Relaxed structures from a DFT study of an adlayer of NH on Mo(321)

They can include metastable forms and reference structures, such as a clean host or a free molecule. Learned potentials proposed many of the starting structures, and made any amorphous part.

A slab (H14Mo66N14), relaxed in rev-vdW-DF2 with the first 30 atoms held:
94
Lattice="9.9571 0 0 -1.9914 11.1768 0 0 0 25" pbc="T T F"
Mo 0 0 6
Mo 7.966 1.863 6
Mo 5.974 3.726 6
Mo 3.983 5.588 6
Mo 1.991 7.451 6
Mo 0 9.314 6
Mo 2.987 0.532 6.841
Mo 0.996 2.395 6.841
Mo 8.961 4.258 6.841
Mo 6.97 6.121 6.841
Mo 4.978 7.983 6.841
Mo 2.987 9.846 6.841
Mo 5.974 1.065 7.683
Mo 3.983 2.927 7.683
Mo 1.991 4.79 7.683
Mo 0 6.653 7.683
Mo 7.966 8.516 7.683
Mo 5.974 10.379 7.683
Mo 8.961 1.597 8.525
Mo 6.97 3.46 8.525
Mo 4.978 5.322 8.525
Mo 2.987 7.185 8.525
Mo 0.996 9.048 8.525
Mo -0.996 10.911 8.525
Mo 3.983 0.266 9.366
Mo 1.991 2.129 9.366
Mo 0 3.992 9.366
Mo 7.966 5.854 9.366
Mo 5.974 7.717 9.366
Mo 3.983 9.58 9.366
Mo 6.967 0.802 10.195
Mo 4.976 2.67 10.19
Mo 2.977 4.533 10.188
Mo 0.98 6.4 10.188
Mo -1.009 8.261 10.193
Mo 6.963 10.132 10.184
Mo 0.006 1.323 11.046
Mo 7.967 3.188 11.046
Mo 3.979 6.908 11.042
Mo 1.992 8.764 11.047
Mo 0.01 10.634 11.043
Mo 5.975 5.048 11.051
Mo 4.995 0.015 11.917
Mo 2.996 1.873 11.903
Mo 1 3.75 11.907
Mo -0.994 5.601 11.918
Mo 6.968 7.488 11.917
Mo 4.986 9.325 11.921
Mo 8.071 0.515 12.786
Mo 6.074 2.378 12.771
Mo 4.06 4.213 12.791
Mo 2.076 6.084 12.795
Mo 0.068 7.935 12.799
Mo 8.06 9.839 12.791
Mo 1.031 1.217 13.625
Mo 8.944 2.996 13.631
Mo 6.955 4.908 13.644
Mo 4.936 6.738 13.629
Mo 2.93 8.602 13.632
Mo 0.943 10.446 13.623
N 7.156 1.53 14.339
N 5.259 3.475 14.298
N 3.275 5.348 14.298
N 1.264 7.199 14.316
N -0.717 9.086 14.297
Mo 5.697 0.002 14.384
Mo 5.731 9.274 14.383
N 7.132 10.807 14.359
Mo 3.765 1.831 14.454
Mo 1.752 3.738 14.522
Mo -0.234 5.564 14.461
Mo 7.702 7.462 14.508
N 2.319 0.527 15.099
N 0.306 2.413 15.123
N 8.28 4.246 15.1
N 6.257 6.144 15.119
N 4.3 8.022 15.104
N 2.314 9.884 15.111
H 9.393 0.029 15.268
H 7.339 1.894 15.286
H 5.278 3.677 15.307
H 3.385 5.471 15.314
H 1.272 7.385 15.329
H -0.619 9.187 15.317
N 3.003 3.032 15.923
N -1.019 6.772 15.921
H 2.085 0.366 16.086
H 0.09 2.208 16.107
H 8.074 4.09 16.094
H 6.026 5.937 16.099
H 4.073 7.847 16.089
H 2.072 9.719 16.094
H 2.606 2.612 16.774
H 8.546 6.356 16.775

A slab (H14Mo66N14), relaxed in rev-vdW-DF2 with the first 30 atoms held:
94
Lattice="9.9571 0 0 -1.9914 11.1768 0 0 0 25" pbc="T T F"
Mo 0 0 6
Mo 7.966 1.863 6
Mo 5.974 3.726 6
Mo 3.983 5.588 6
Mo 1.991 7.451 6
Mo 0 9.314 6
Mo 2.987 0.532 6.841
Mo 0.996 2.395 6.841
Mo 8.961 4.258 6.841
Mo 6.97 6.121 6.841
Mo 4.978 7.983 6.841
Mo 2.987 9.846 6.841
Mo 5.974 1.065 7.683
Mo 3.983 2.927 7.683
Mo 1.991 4.79 7.683
Mo 0 6.653 7.683
Mo 7.966 8.516 7.683
Mo 5.974 10.379 7.683
Mo 8.961 1.597 8.525
Mo 6.97 3.46 8.525
Mo 4.978 5.322 8.525
Mo 2.987 7.185 8.525
Mo 0.996 9.048 8.525
Mo -0.996 10.911 8.525
Mo 3.983 0.266 9.366
Mo 1.991 2.129 9.366
Mo 0 3.992 9.366
Mo 7.966 5.854 9.366
Mo 5.974 7.717 9.366
Mo 3.983 9.58 9.366
Mo 6.962 0.826 10.193
Mo 4.969 2.681 10.191
Mo 2.978 4.521 10.194
Mo 0.981 6.393 10.183
Mo -1.005 8.263 10.183
Mo 6.953 10.13 10.183
Mo 3.975 6.906 11.029
Mo -0.002 10.64 11.045
Mo 0.009 1.321 11.052
Mo 7.965 3.192 11.064
Mo 5.97 5.051 11.062
Mo 1.994 8.771 11.062
Mo 4.988 0.046 11.911
Mo 3.015 1.885 11.918
Mo 0.989 3.741 11.921
Mo 8.941 5.616 11.938
Mo 6.962 7.474 11.876
Mo 4.979 9.361 11.885
Mo 8.075 0.486 12.802
Mo 6.086 2.37 12.81
Mo 4.095 4.238 12.79
Mo 2.044 6.052 12.779
Mo 0.057 7.921 12.778
Mo 8.056 9.811 12.785
Mo 2.943 8.59 13.548
Mo 0.962 1.149 13.628
Mo 4.891 6.794 13.592
Mo 0.958 10.468 13.619
Mo 8.94 3.061 13.651
Mo 6.931 4.962 13.674
N 7.22 1.551 14.321
N 3.294 5.393 14.287
N 1.342 7.268 14.252
N -0.687 9.08 14.279
N 7.382 11.04 14.278
Mo 3.754 1.83 14.38
N 5.18 3.391 14.356
Mo 5.738 9.181 14.359
Mo 1.755 3.701 14.464
Mo 7.735 7.457 14.5
Mo 3.755 11.072 14.48
Mo -0.239 5.589 14.615
N 2.338 0.564 15.104
N 0.318 2.392 15.101
N 8.229 4.266 15.139
N 6.176 6.265 15.141
N 2.295 9.786 15.082
H 7.393 1.762 15.313
H 5.379 3.742 15.305
H 3.249 5.538 15.307
H 1.355 7.357 15.277
H -0.591 9.173 15.3
H 7.192 10.992 15.29
N 1.057 4.848 15.942
N 4.982 10.223 15.859
N -1.082 6.832 15.99
H 2.102 0.378 16.085
H 0.092 2.226 16.088
H 8.009 4.056 16.121
H 5.981 6.043 16.125
H 2.056 9.54 16.05
H 4.703 9.868 16.782
H 0.8 4.585 16.901
H 8.556 6.533 16.92

A slab (H14Mo66N14), relaxed in rev-vdW-DF2 with the first 30 atoms held:
94
Lattice="9.9571 0 0 -1.9914 11.1768 0 0 0 25" pbc="T T F"
Mo 0 0 6
Mo 7.966 1.863 6
Mo 5.974 3.726 6
Mo 3.983 5.588 6
Mo 1.991 7.451 6
Mo 0 9.314 6
Mo 2.987 0.532 6.841
Mo 0.996 2.395 6.841
Mo 8.961 4.258 6.841
Mo 6.97 6.121 6.841
Mo 4.978 7.983 6.841
Mo 2.987 9.846 6.841
Mo 5.974 1.065 7.683
Mo 3.983 2.927 7.683
Mo 1.991 4.79 7.683
Mo 0 6.653 7.683
Mo 7.966 8.516 7.683
Mo 5.974 10.379 7.683
Mo 8.961 1.597 8.525
Mo 6.97 3.46 8.525
Mo 4.978 5.322 8.525
Mo 2.987 7.185 8.525
Mo 0.996 9.048 8.525
Mo -0.996 10.911 8.525
Mo 3.983 0.266 9.366
Mo 1.991 2.129 9.366
Mo 0 3.992 9.366
Mo 7.966 5.854 9.366
Mo 5.974 7.717 9.366
Mo 3.983 9.58 9.366
Mo 6.969 0.808 10.189
Mo 4.966 2.674 10.186
Mo 2.972 4.535 10.192
Mo 0.976 6.407 10.195
Mo -1.005 8.249 10.177
Mo 6.971 10.123 10.212
Mo 0.013 1.334 11.049
Mo 7.971 3.192 11.047
Mo 3.97 6.914 11.033
Mo 1.98 8.769 11.044
Mo 0.001 10.657 11.029
Mo 5.977 5.044 11.051
Mo 4.986 0.025 11.905
Mo 2.997 1.893 11.91
Mo 0.994 3.76 11.912
Mo -0.987 5.627 11.926
Mo 6.954 7.462 11.897
Mo 4.971 9.326 11.914
Mo 8.064 9.749 12.73
Mo 8.07 0.479 12.793
Mo 6.09 2.352 12.79
Mo 4.044 4.224 12.788
Mo 2.05 6.12 12.795
Mo 0.016 8.044 12.786
Mo 0.982 1.113 13.63
Mo 8.948 3.015 13.625
Mo 6.945 4.894 13.629
Mo 4.911 6.716 13.601
Mo 2.966 8.632 13.627
Mo 1.041 10.48 13.567
N 7.298 1.63 14.296
N 5.253 3.468 14.291
N 3.239 5.355 14.295
N 1.204 7.251 14.318
N 7.337 10.898 14.293
Mo 3.773 1.83 14.442
Mo -0.215 5.613 14.44
Mo 5.817 9.247 14.437
Mo 1.749 3.725 14.487
Mo 3.813 11.174 14.509
Mo 7.673 7.386 14.572
N 2.344 0.491 15.066
N 0.311 2.396 15.099
N 8.316 4.282 15.089
N 6.183 6.09 15.095
N 4.316 7.981 15.067
N 2.319 9.891 15.092
H 7.398 1.757 15.313
H 5.272 3.67 15.301
H 3.366 5.489 15.308
H 1.352 7.499 15.305
H 7.279 11.057 15.31
N 2.988 3.024 15.906
N -1.026 6.936 15.906
N 5.036 10.465 15.912
H 2.131 0.263 16.044
H 0.077 2.205 16.081
H 8.097 4.137 16.081
H 5.975 5.919 16.085
H 4.106 7.822 16.059
H 2.039 9.718 16.065
H 2.57 2.574 16.731
H 4.657 10.055 16.776
H -0.812 7.059 16.902

A slab (H14Mo66N14), relaxed in rev-vdW-DF2 with the first 30 atoms held:
94
Lattice="9.9571 0 0 -1.9914 11.1768 0 0 0 25" pbc="T T F"
Mo 0 0 6
Mo 7.966 1.863 6
Mo 5.974 3.726 6
Mo 3.983 5.588 6
Mo 1.991 7.451 6
Mo 0 9.314 6
Mo 2.987 0.532 6.841
Mo 0.996 2.395 6.841
Mo 8.961 4.258 6.841
Mo 6.97 6.121 6.841
Mo 4.978 7.983 6.841
Mo 2.987 9.846 6.841
Mo 5.974 1.065 7.683
Mo 3.983 2.927 7.683
Mo 1.991 4.79 7.683
Mo 0 6.653 7.683
Mo 7.966 8.516 7.683
Mo 5.974 10.379 7.683
Mo 8.961 1.597 8.525
Mo 6.97 3.46 8.525
Mo 4.978 5.322 8.525
Mo 2.987 7.185 8.525
Mo 0.996 9.048 8.525
Mo -0.996 10.911 8.525
Mo 3.983 0.266 9.366
Mo 1.991 2.129 9.366
Mo 0 3.992 9.366
Mo 7.966 5.854 9.366
Mo 5.974 7.717 9.366
Mo 3.983 9.58 9.366
Mo 6.964 0.809 10.191
Mo 4.964 2.677 10.2
Mo 2.969 4.537 10.203
Mo 0.985 6.394 10.183
Mo -1.004 8.266 10.167
Mo 6.969 10.124 10.187
Mo 2.008 8.761 11.014
Mo 0 1.343 11.059
Mo 7.96 3.192 11.059
Mo 5.959 5.045 11.064
Mo 3.987 6.903 11.058
Mo 0.008 10.636 11.053
Mo 4.976 0.032 11.891
Mo 2.991 1.902 11.925
Mo 1.009 3.764 11.936
Mo -0.995 5.617 11.907
Mo 6.979 7.462 11.914
Mo 4.995 9.336 11.9
Mo 8.051 9.823 12.746
Mo 8.06 0.528 12.763
Mo 6.074 2.342 12.82
Mo 4.062 4.196 12.85
Mo 2.092 6.06 12.819
Mo 0.085 7.933 12.762
Mo 0.969 10.423 13.498
Mo 0.989 1.154 13.627
Mo 6.913 4.909 13.647
Mo 2.867 8.63 13.57
Mo 8.95 3.071 13.653
Mo 4.889 6.814 13.663
N 7.42 1.753 14.267
N 5.351 3.54 14.314
N 3.36 5.431 14.327
N 1.301 7.24 14.298
Mo 7.712 7.433 14.34
N -0.819 8.958 14.298
N 7.178 10.854 14.309
Mo 5.704 9.342 14.384
Mo 3.75 11 14.389
Mo -0.219 5.581 14.514
Mo 3.764 1.725 14.582
Mo 1.79 3.684 14.63
N 2.297 0.389 15.054
N 0.297 2.364 15.113
N 8.251 4.311 15.124
N 6.27 6.208 15.11
N 4.212 8.18 15.142
H -0.549 9.316 15.226
H 9.363 0.025 15.26
H 7.229 1.661 15.276
H 5.272 3.58 15.34
H 1.388 7.338 15.321
H 3.279 5.474 15.353
N 5.02 0.805 15.896
H 2.091 0.183 16.04
N 3 2.915 15.984
N 0.935 4.943 15.994
H 0.072 2.156 16.094
H 8.024 4.077 16.099
H 6.084 6.03 16.103
H 3.99 7.946 16.115
H 4.961 0.681 16.912
H 0.583 4.626 16.907
H 2.946 2.879 17.008

A slab (H16Mo66N16), relaxed in rev-vdW-DF2 with the first 30 atoms held:
98
Lattice="9.9571 0 0 -1.9914 11.1768 0 0 0 25" pbc="T T F"
Mo 0 0 6
Mo 7.966 1.863 6
Mo 5.974 3.726 6
Mo 3.983 5.588 6
Mo 1.991 7.451 6
Mo 0 9.314 6
Mo 2.987 0.532 6.841
Mo 0.996 2.395 6.841
Mo 8.961 4.258 6.841
Mo 6.97 6.121 6.841
Mo 4.978 7.983 6.841
Mo 2.987 9.846 6.841
Mo 5.974 1.065 7.683
Mo 3.983 2.927 7.683
Mo 1.991 4.79 7.683
Mo 0 6.653 7.683
Mo 7.966 8.516 7.683
Mo 5.974 10.379 7.683
Mo 8.961 1.597 8.525
Mo 6.97 3.46 8.525
Mo 4.978 5.322 8.525
Mo 2.987 7.185 8.525
Mo 0.996 9.048 8.525
Mo -0.996 10.911 8.525
Mo 3.983 0.266 9.366
Mo 1.991 2.129 9.366
Mo 0 3.992 9.366
Mo 7.966 5.854 9.366
Mo 5.974 7.717 9.366
Mo 3.983 9.58 9.366
Mo 6.957 0.82 10.183
Mo 4.97 2.684 10.176
Mo 2.978 4.535 10.192
Mo 0.98 6.401 10.188
Mo -1.018 8.261 10.19
Mo 6.949 10.125 10.188
Mo 0.005 1.318 11.04
Mo 7.97 3.187 11.039
Mo 5.969 5.057 11.047
Mo 1.979 8.778 11.044
Mo -0.012 10.632 11.037
Mo 3.971 6.922 11.054
Mo 4.984 0.041 11.888
Mo 3.004 1.883 11.898
Mo 0.996 3.749 11.908
Mo 8.953 5.617 11.922
Mo 6.966 7.48 11.92
Mo 4.977 9.354 11.924
Mo 8.051 0.487 12.793
Mo 6.079 2.387 12.776
Mo 4.08 4.243 12.765
Mo 2.063 6.085 12.789
Mo 0.073 7.932 12.812
Mo 8.031 9.785 12.817
Mo 0.945 1.145 13.609
Mo 8.95 3.027 13.617
Mo 6.98 4.9 13.617
Mo 4.953 6.76 13.631
Mo 2.954 8.654 13.628
Mo 0.953 10.487 13.613
N 7.258 1.629 14.28
N 5.155 3.383 14.329
N 3.283 5.371 14.275
N 1.371 7.297 14.273
N -0.625 9.158 14.284
N 7.32 11.011 14.287
Mo 3.734 1.848 14.35
Mo 1.737 3.695 14.46
Mo 3.748 11.169 14.484
Mo -0.227 5.575 14.619
Mo 7.724 7.436 14.62
Mo 5.729 9.317 14.619
N 2.323 0.593 15.091
N 0.311 2.377 15.091
N 8.264 4.233 15.099
N 6.25 6.089 15.096
N 4.252 7.984 15.101
N 2.269 9.893 15.103
H 7.379 1.756 15.293
H 5.371 3.762 15.262
H 3.252 5.519 15.294
H 1.339 7.326 15.302
H -0.665 9.197 15.312
H 7.274 11.083 15.314
N 1.076 4.826 15.96
N -1.003 6.742 16.005
N 6.932 8.621 16
N 4.872 10.566 15.993
H 2.088 0.406 16.072
H 0.068 2.207 16.074
H 8.015 4.041 16.078
H 6.042 5.904 16.086
H 4.007 7.771 16.076
H 2.04 9.669 16.078
H 0.805 4.542 16.909
H 4.526 10.235 16.902
H -0.994 6.752 17.03
H 6.939 8.663 17.024

A slab (H16Mo66N16), relaxed in rev-vdW-DF2 with the first 30 atoms held:
98
Lattice="9.9571 0 0 -1.9914 11.1768 0 0 0 25" pbc="T T F"
Mo 0 0 6
Mo 7.966 1.863 6
Mo 5.974 3.726 6
Mo 3.983 5.588 6
Mo 1.991 7.451 6
Mo 0 9.314 6
Mo 2.987 0.532 6.841
Mo 0.996 2.395 6.841
Mo 8.961 4.258 6.841
Mo 6.97 6.121 6.841
Mo 4.978 7.983 6.841
Mo 2.987 9.846 6.841
Mo 5.974 1.065 7.683
Mo 3.983 2.927 7.683
Mo 1.991 4.79 7.683
Mo 0 6.653 7.683
Mo 7.966 8.516 7.683
Mo 5.974 10.379 7.683
Mo 8.961 1.597 8.525
Mo 6.97 3.46 8.525
Mo 4.978 5.322 8.525
Mo 2.987 7.185 8.525
Mo 0.996 9.048 8.525
Mo -0.996 10.911 8.525
Mo 3.983 0.266 9.366
Mo 1.991 2.129 9.366
Mo 0 3.992 9.366
Mo 7.966 5.854 9.366
Mo 5.974 7.717 9.366
Mo 3.983 9.58 9.366
Mo 6.957 0.818 10.183
Mo 4.959 2.68 10.186
Mo 2.967 4.533 10.192
Mo 0.977 6.403 10.19
Mo -1.008 8.264 10.182
Mo 6.954 10.133 10.18
Mo -0.001 1.327 11.049
Mo 7.958 3.199 11.049
Mo 5.963 5.053 11.048
Mo 3.97 6.918 11.043
Mo 1.995 8.774 11.044
Mo -0.004 10.64 11.038
Mo 4.982 0.035 11.897
Mo 2.982 1.886 11.923
Mo 0.989 3.762 11.927
Mo -0.999 5.623 11.924
Mo 6.977 7.486 11.89
Mo 4.988 9.34 11.892
Mo 8.043 0.501 12.777
Mo 6.062 2.37 12.783
Mo 4.057 4.223 12.799
Mo 2.062 6.07 12.813
Mo 0.086 7.94 12.796
Mo 8.062 9.818 12.784
Mo 0.97 1.162 13.625
Mo 8.941 3.042 13.628
Mo 6.935 4.926 13.633
Mo 4.941 6.758 13.611
Mo 2.97 8.661 13.634
Mo 0.966 10.467 13.609
N 7.262 1.637 14.278
N 5.282 3.514 14.286
N 3.354 5.44 14.279
N 1.373 7.306 14.277
N -0.695 9.089 14.285
N 7.238 10.933 14.291
Mo 5.741 9.305 14.434
Mo 5.731 0.017 14.5
Mo 3.738 1.836 14.479
Mo 7.729 7.449 14.502
Mo 1.752 3.711 14.613
Mo -0.239 5.589 14.616
N 2.295 0.516 15.084
N 0.28 2.374 15.105
N 8.24 4.259 15.1
N 6.249 6.163 15.106
N 4.305 8.008 15.088
N 2.29 9.897 15.116
H 7.37 1.747 15.296
H 5.261 3.655 15.306
H 3.314 5.476 15.307
H 1.324 7.352 15.305
H -0.601 9.204 15.303
H 7.25 11.132 15.302
N 4.983 10.513 15.916
N 3.045 2.976 15.959
N 0.974 4.892 15.994
N -1.085 6.832 15.992
H 2.067 0.343 16.07
H 0.044 2.18 16.086
H 8.007 4.048 16.078
H 6.016 5.957 16.085
H 4.081 7.82 16.072
H 2.042 9.675 16.087
H 4.574 10.083 16.756
H 2.849 2.767 16.944
H 8.567 6.545 16.931
H 0.98 4.923 17.019

A slab (H16Mo66N16), relaxed in rev-vdW-DF2 with the first 30 atoms held:
98
Lattice="9.9571 0 0 -1.9914 11.1768 0 0 0 25" pbc="T T F"
Mo 0 0 6
Mo 7.966 1.863 6
Mo 5.974 3.726 6
Mo 3.983 5.588 6
Mo 1.991 7.451 6
Mo 0 9.314 6
Mo 2.987 0.532 6.841
Mo 0.996 2.395 6.841
Mo 8.961 4.258 6.841
Mo 6.97 6.121 6.841
Mo 4.978 7.983 6.841
Mo 2.987 9.846 6.841
Mo 5.974 1.065 7.683
Mo 3.983 2.927 7.683
Mo 1.991 4.79 7.683
Mo 0 6.653 7.683
Mo 7.966 8.516 7.683
Mo 5.974 10.379 7.683
Mo 8.961 1.597 8.525
Mo 6.97 3.46 8.525
Mo 4.978 5.322 8.525
Mo 2.987 7.185 8.525
Mo 0.996 9.048 8.525
Mo -0.996 10.911 8.525
Mo 3.983 0.266 9.366
Mo 1.991 2.129 9.366
Mo 0 3.992 9.366
Mo 7.966 5.854 9.366
Mo 5.974 7.717 9.366
Mo 3.983 9.58 9.366
Mo 6.954 0.812 10.188
Mo 4.965 2.679 10.182
Mo 2.969 4.54 10.185
Mo 0.98 6.401 10.188
Mo -1.009 8.268 10.182
Mo 6.951 10.129 10.185
Mo -0.014 1.325 11.046
Mo 7.966 3.194 11.049
Mo 5.97 5.049 11.043
Mo 3.969 6.914 11.046
Mo 1.992 8.782 11.049
Mo -0.004 10.637 11.043
Mo 4.974 0.042 11.93
Mo 2.987 1.89 11.887
Mo 1 3.749 11.909
Mo -1 5.63 11.93
Mo 6.97 7.479 11.887
Mo 4.983 9.338 11.909
Mo 8.036 0.494 12.797
Mo 6.058 2.351 12.794
Mo 4.08 4.227 12.785
Mo 2.062 6.082 12.797
Mo 0.084 7.939 12.794
Mo 8.063 9.815 12.785
Mo 0.952 1.139 13.613
Mo 8.939 3.049 13.634
Mo 6.955 4.929 13.631
Mo 4.935 6.728 13.613
Mo 2.965 8.637 13.634
Mo 0.981 10.518 13.631
N 7.336 1.714 14.277
N 5.262 3.475 14.289
N 3.276 5.36 14.29
N 1.362 7.302 14.277
N -0.712 9.063 14.289
N 7.259 10.948 14.29
Mo 1.75 3.692 14.442
Mo 5.733 9.28 14.442
Mo 3.747 1.858 14.494
Mo 7.729 7.446 14.494
Mo 5.738 0.004 14.621
Mo -0.236 5.593 14.621
N 2.273 0.565 15.108
N 0.309 2.386 15.085
N 8.255 4.264 15.119
N 6.255 6.154 15.108
N 4.292 7.974 15.085
N 2.281 9.853 15.119
H 7.297 1.762 15.305
H 5.405 3.622 15.297
H 3.256 5.519 15.307
H 1.323 7.351 15.305
H -0.569 9.211 15.297
H 7.239 11.107 15.307
N 1.051 4.844 15.929
N 5.034 10.432 15.929
N 4.897 1.235 15.993
N -1.078 6.824 15.993
H 2.044 0.35 16.086
H 0.092 2.227 16.075
H 7.996 4.042 16.087
H 6.027 5.938 16.086
H 4.075 7.815 16.075
H 2.022 9.63 16.088
H 4.532 0.905 16.895
H 0.846 4.618 16.909
H 8.514 6.493 16.895
H 4.828 10.206 16.909

A slab (H16Mo66N16), relaxed in rev-vdW-DF2 with the first 30 atoms held:
98
Lattice="9.9571 0 0 -1.9914 11.1768 0 0 0 25" pbc="T T F"
Mo 0 0 6
Mo 7.966 1.863 6
Mo 5.974 3.726 6
Mo 3.983 5.588 6
Mo 1.991 7.451 6
Mo 0 9.314 6
Mo 2.987 0.532 6.841
Mo 0.996 2.395 6.841
Mo 8.961 4.258 6.841
Mo 6.97 6.121 6.841
Mo 4.978 7.983 6.841
Mo 2.987 9.846 6.841
Mo 5.974 1.065 7.683
Mo 3.983 2.927 7.683
Mo 1.991 4.79 7.683
Mo 0 6.653 7.683
Mo 7.966 8.516 7.683
Mo 5.974 10.379 7.683
Mo 8.961 1.597 8.525
Mo 6.97 3.46 8.525
Mo 4.978 5.322 8.525
Mo 2.987 7.185 8.525
Mo 0.996 9.048 8.525
Mo -0.996 10.911 8.525
Mo 3.983 0.266 9.366
Mo 1.991 2.129 9.366
Mo 0 3.992 9.366
Mo 7.966 5.854 9.366
Mo 5.974 7.717 9.366
Mo 3.983 9.58 9.366
Mo 6.954 0.824 10.198
Mo 4.958 2.678 10.2
Mo 2.967 4.53 10.188
Mo 0.975 6.397 10.178
Mo -1.005 8.271 10.178
Mo 6.951 10.137 10.181
Mo 3.973 6.905 11.012
Mo -0.004 10.655 11.048
Mo -0.007 1.336 11.059
Mo 7.948 3.201 11.072
Mo 5.962 5.053 11.057
Mo 2 8.776 11.053
Mo 4.981 0.048 11.923
Mo 3.001 1.904 11.924
Mo 0.992 3.756 11.923
Mo 8.946 5.629 11.924
Mo 6.969 7.489 11.851
Mo 4.984 9.361 11.882
Mo 8.066 0.494 12.809
Mo 6.06 2.348 12.836
Mo 4.072 4.209 12.821
Mo 2.041 6.038 12.79
Mo 0.064 7.925 12.756
Mo 8.059 9.829 12.77
Mo 2.945 8.558 13.518
Mo 0.984 1.183 13.627
Mo 8.921 3.078 13.645
Mo 4.89 6.803 13.558
Mo 0.982 10.472 13.6
Mo 6.901 4.987 13.665
N 1.339 7.276 14.24
N 7.354 1.701 14.293
N 5.37 3.596 14.301
N 3.361 5.471 14.276
N -0.684 9.085 14.252
N 7.396 11.057 14.262
Mo 5.738 9.164 14.367
Mo 7.763 7.459 14.476
Mo 3.775 1.813 14.63
Mo 1.773 3.704 14.626
Mo -0.236 5.594 14.626
Mo 3.753 11.044 14.592
N 2.288 0.489 15.088
N 0.281 2.394 15.099
N 8.209 4.296 15.122
N 6.169 6.344 15.136
N 2.292 9.723 15.053
H 7.264 1.73 15.319
H 5.28 3.61 15.328
H 3.295 5.513 15.304
H 1.335 7.387 15.263
H -0.576 9.2 15.269
H 7.217 11.003 15.275
N 5.019 10.132 15.893
N 5.001 1.058 15.995
N 2.997 3.013 16.01
N 0.973 4.913 15.999
N -1.095 6.865 15.995
H 2.035 9.493 16.02
H 2.052 0.272 16.064
H 0.042 2.18 16.074
H 7.977 4.06 16.095
H 5.963 6.081 16.106
H 8.521 6.565 16.917
H 4.965 9.994 16.907
H 4.94 1.008 17.018
H 3.002 3.048 17.035
H 0.973 4.959 17.023

A slab (H18Mo66N18), relaxed in rev-vdW-DF2 with the first 30 atoms held:
102
Lattice="9.9571 0 0 -1.9914 11.1768 0 0 0 25" pbc="T T F"
Mo 0 0 6
Mo 7.966 1.863 6
Mo 5.974 3.726 6
Mo 3.983 5.588 6
Mo 1.991 7.451 6
Mo 0 9.314 6
Mo 2.987 0.532 6.841
Mo 0.996 2.395 6.841
Mo 8.961 4.258 6.841
Mo 6.97 6.121 6.841
Mo 4.978 7.983 6.841
Mo 2.987 9.846 6.841
Mo 5.974 1.065 7.683
Mo 3.983 2.927 7.683
Mo 1.991 4.79 7.683
Mo 0 6.653 7.683
Mo 7.966 8.516 7.683
Mo 5.974 10.379 7.683
Mo 8.961 1.597 8.525
Mo 6.97 3.46 8.525
Mo 4.978 5.322 8.525
Mo 2.987 7.185 8.525
Mo 0.996 9.048 8.525
Mo -0.996 10.911 8.525
Mo 3.983 0.266 9.366
Mo 1.991 2.129 9.366
Mo 0 3.992 9.366
Mo 7.966 5.854 9.366
Mo 5.974 7.717 9.366
Mo 3.983 9.58 9.366
Mo 6.949 0.818 10.186
Mo 4.958 2.681 10.186
Mo 2.967 4.544 10.186
Mo 0.975 6.406 10.186
Mo -1.016 8.269 10.186
Mo 6.949 10.132 10.186
Mo -0.011 1.335 11.043
Mo 7.954 3.198 11.043
Mo 5.963 5.061 11.043
Mo 3.972 6.923 11.043
Mo 1.98 8.786 11.043
Mo -0.011 10.649 11.043
Mo 4.982 0.04 11.908
Mo 2.99 1.903 11.908
Mo 0.999 3.766 11.908
Mo -0.992 5.629 11.907
Mo 6.973 7.491 11.907
Mo 4.982 9.354 11.907
Mo 8.042 0.491 12.798
Mo 6.051 2.354 12.799
Mo 4.06 4.216 12.798
Mo 2.068 6.079 12.798
Mo 0.077 7.942 12.798
Mo 8.043 9.805 12.798
Mo 0.973 1.188 13.605
Mo 8.939 3.051 13.605
Mo 6.948 4.914 13.605
Mo 4.956 6.777 13.605
Mo 2.965 8.64 13.605
Mo 0.973 10.503 13.605
N 7.349 1.724 14.261
N 5.358 3.587 14.261
N 3.366 5.449 14.261
N 1.375 7.312 14.261
N -0.616 9.175 14.261
N 7.349 11.038 14.261
Mo 3.744 1.86 14.62
Mo 1.753 3.723 14.62
Mo -0.238 5.585 14.62
Mo 7.727 7.448 14.62
Mo 5.736 9.311 14.62
Mo 3.744 11.174 14.62
N 2.269 0.53 15.082
N 0.277 2.393 15.082
N 8.243 4.256 15.082
N 6.252 6.119 15.081
N 4.26 7.982 15.082
N 2.269 9.844 15.082
H 7.298 1.762 15.289
H 5.308 3.625 15.288
H 3.315 5.488 15.288
H 1.325 7.351 15.288
H -0.667 9.213 15.289
H 7.298 11.076 15.289
N 4.963 1.184 16.007
N 2.971 3.047 16.007
N 0.98 4.91 16.007
N -1.011 6.772 16.006
N 6.954 8.635 16.007
N 4.963 10.498 16.007
H 2.025 0.321 16.056
H 0.034 2.184 16.056
H 7.999 4.047 16.056
H 6.007 5.91 16.056
H 4.016 7.772 16.056
H 2.025 9.635 16.056
H 4.965 1.208 17.032
H 2.975 3.071 17.032
H 0.983 4.934 17.032
H -1.008 6.797 17.032
H 6.957 8.659 17.032
H 4.965 10.522 17.032
